Relaxed crystal structures

CsReF6 (R-3m), relaxed in PBE:
{"group": "R-3m", "cell": {"a": 8.229, "c": 8.356}, "sites": [["Cs", "3a", 0, 0, 0], ["Re", "3b", 0, 0, 0.5], ["F", "18h", 0.1091, 0.8909, 0.6326]]}

CsAgF3 (I4/mcm), relaxed in PBE:
{"group": "I4/mcm", "cell": {"a": 6.585, "c": 8.759}, "sites": [["Cs", "4a", 0, 0, 0.25], ["Ag", "4d", 0, 0.5, 0], ["F", "4b", 0, 0.5, 0.25], ["F", "8h", 0.2244, 0.7244, 0]]}

CsFeF4 (P4/mmm), relaxed in PBE:
{"group": "P4/mmm", "cell": {"a": 3.994, "c": 6.681}, "sites": [["Cs", "1a", 0, 0, 0], ["Fe", "1d", 0.5, 0.5, 0.5], ["F", "2e", 0, 0.5, 0.5], ["F", "2h", 0.5, 0.5, 0.216]]}

CsPdF3 (Pm-3m), relaxed in PBE:
{"group": "Pm-3m", "cell": {"a": 4.425}, "sites": [["Cs", "1b", 0.5, 0.5, 0.5], ["Pd", "1a", 0, 0, 0], ["F", "3d", 0.5, 0, 0]]}

CsNiF3 (P63/mmc), relaxed in PBE:
{"group": "P6_3/mmc", "cell": {"a": 6.378, "c": 5.308}, "sites": [["Cs", "2d", "1/3", "2/3", 0.75], ["Ni", "2a", 0, 0, 0], ["F", "6h", 0.1402, 0.2804, 0.25]]}

CsVF3 (P63/mmc), relaxed in PBE:
{"group": "P6_3/mmc", "cell": {"a": 6.484, "c": 5.213}, "sites": [["Cs", "2d", "1/3", "2/3", 0.75], ["V", "2a", 0, 0, 0], ["F", "6h", 0.1455, 0.291, 0.25]]}

CsMoF4 (Pmna), relaxed in PBE:
{"group": "Pmna", "cell": {"a": 5.734, "b": 6.949, "c": 5.871}, "sites": [["Mo", "2a", 0, 0, 0], ["Cs", "2c", 0.5, 0.5, 0], ["F", "4g", 0.25, 0.0453, 0.25], ["F", "4h", 0, 0.2901, 0.9493]]}

CsFe2F7 (P4/mmm), relaxed in PBE:
{"group": "P4/mmm", "cell": {"a": 3.944, "c": 10.598}, "sites": [["Cs", "1a", 0, 0, 0], ["Fe", "2h", 0.5, 0.5, 0.3167], ["F", "2h", 0.5, 0.5, 0.1372], ["F", "4i", 0, 0.5, 0.3156], ["F", "1d", 0.5, 0.5, 0.5]]}

CsCoF4 (P4/mmm), relaxed in PBE:
{"group": "P4/mmm", "cell": {"a": 4.014, "c": 6.45}, "sites": [["Cs", "1a", 0, 0, 0], ["Co", "1d", 0.5, 0.5, 0.5], ["F", "2e", 0, 0.5, 0.5], ["F", "2h", 0.5, 0.5, 0.2146]]}

Cs2ReOF4 (P4/mmm), relaxed in PBE:
{"group": "P4/mmm", "cell": {"a": 6.834, "c": 3.887}, "sites": [["Re", "1a", 0, 0, 0], ["O", "1b", 0, 0, 0.5], ["F", "4j", 0.21, 0.21, 0], ["Cs", "2e", 0, 0.5, 0.5]]}
